Relaxed crystal structures

Ce (Fm-3m), relaxed in r2SCAN:
{"group": "Fm-3m", "cell": {"a": 4.664}, "sites": [["Ce", "4a", 0, 0, 0]]}

LiCe2Os3 (C2/m), relaxed in r2SCAN:
{"group": "C2/m", "cell": {"a": 8.621, "b": 5.609, "c": 5.293, "beta": 121.9}, "sites": [["Li", "2a", 0, 0, 0], ["Ce", "4i", 0.3864, 0, 0.1414], ["Os", "2c", 0, 0, 0.5], ["Os", "4f", 0.25, 0.25, 0.5]]}

Ce2OsIr3 (R-3m), relaxed in r2SCAN:
{"group": "R-3m", "cell": {"a": 5.399, "c": 12.99}, "sites": [["Ce", "6c", 0, 0, 0.3741], ["Ir", "9d", 0.5, 0, 0.5], ["Os", "3a", 0, 0, 0]]}

Ce4Os7 (P-3m1), relaxed in r2SCAN:
{"group": "P-3m1", "cell": {"a": 5.203, "c": 9.256}, "sites": [["Ce", "2d", "1/3", "2/3", 0.0657], ["Ce", "2d", "1/3", "2/3", 0.4254], ["Os", "1a", 0, 0, 0], ["Os", "6i", 0.8312, 0.1688, 0.248]]}

BaCe2Ir5 (R-3m), relaxed in r2SCAN:
{"group": "R-3m", "cell": {"a": 5.323, "c": 75.897}, "sites": [["Ba", "3b", 0, 0, 0.5], ["Ba", "6c", 0, 0, 0.1141], ["Ce", "6c", 0, 0, 0.3403], ["Ce", "6c", 0, 0, 0.3833], ["Ce", "6c", 0, 0, 0.0671], ["Ir", "3a", 0, 0, 0], ["Ir", "6c", 0, 0, 0.2754], ["Ir", "18h", 0.8344, 0.1656, 0.0292], ["Ir", "18h", 0.4971, 0.5029, 0.0857]]}

BaCe2Ir5 (R-3m), no spin, relaxed in r2SCAN:
{"group": "R-3m", "cell": {"a": 5.324, "c": 76.118}, "sites": [["Ba", "3b", 0, 0, 0.5], ["Ba", "6c", 0, 0, 0.1136], ["Ce", "6c", 0, 0, 0.3404], ["Ce", "6c", 0, 0, 0.3831], ["Ce", "6c", 0, 0, 0.0668], ["Ir", "3a", 0, 0, 0], ["Ir", "6c", 0, 0, 0.2756], ["Ir", "18h", 0.8343, 0.1657, 0.0291], ["Ir", "18h", 0.4971, 0.5029, 0.0854]]}

Ba2Ce4Ru11 (P-3m1), relaxed in r2SCAN:
{"group": "P-3m1", "cell": {"a": 5.175, "c": 14.974}, "sites": [["Ba", "2d", "1/3", "2/3", 0.4386], ["Ce", "2c", 0, 0, 0.111], ["Ce", "2d", "1/3", "2/3", 0.1969], ["Ru", "3e", 0.5, 0, 0], ["Ru", "2d", "1/3", "2/3", 0.8475], ["Ru", "6i", 0.8354, 0.1646, 0.3021]]}

Ce2Os3Si (R-3m), relaxed in r2SCAN:
{"group": "R-3m", "cell": {"a": 5.595, "c": 11.683}, "sites": [["Ce", "6c", 0, 0, 0.3738], ["Os", "9d", 0.5, 0, 0.5], ["Si", "3a", 0, 0, 0]]}
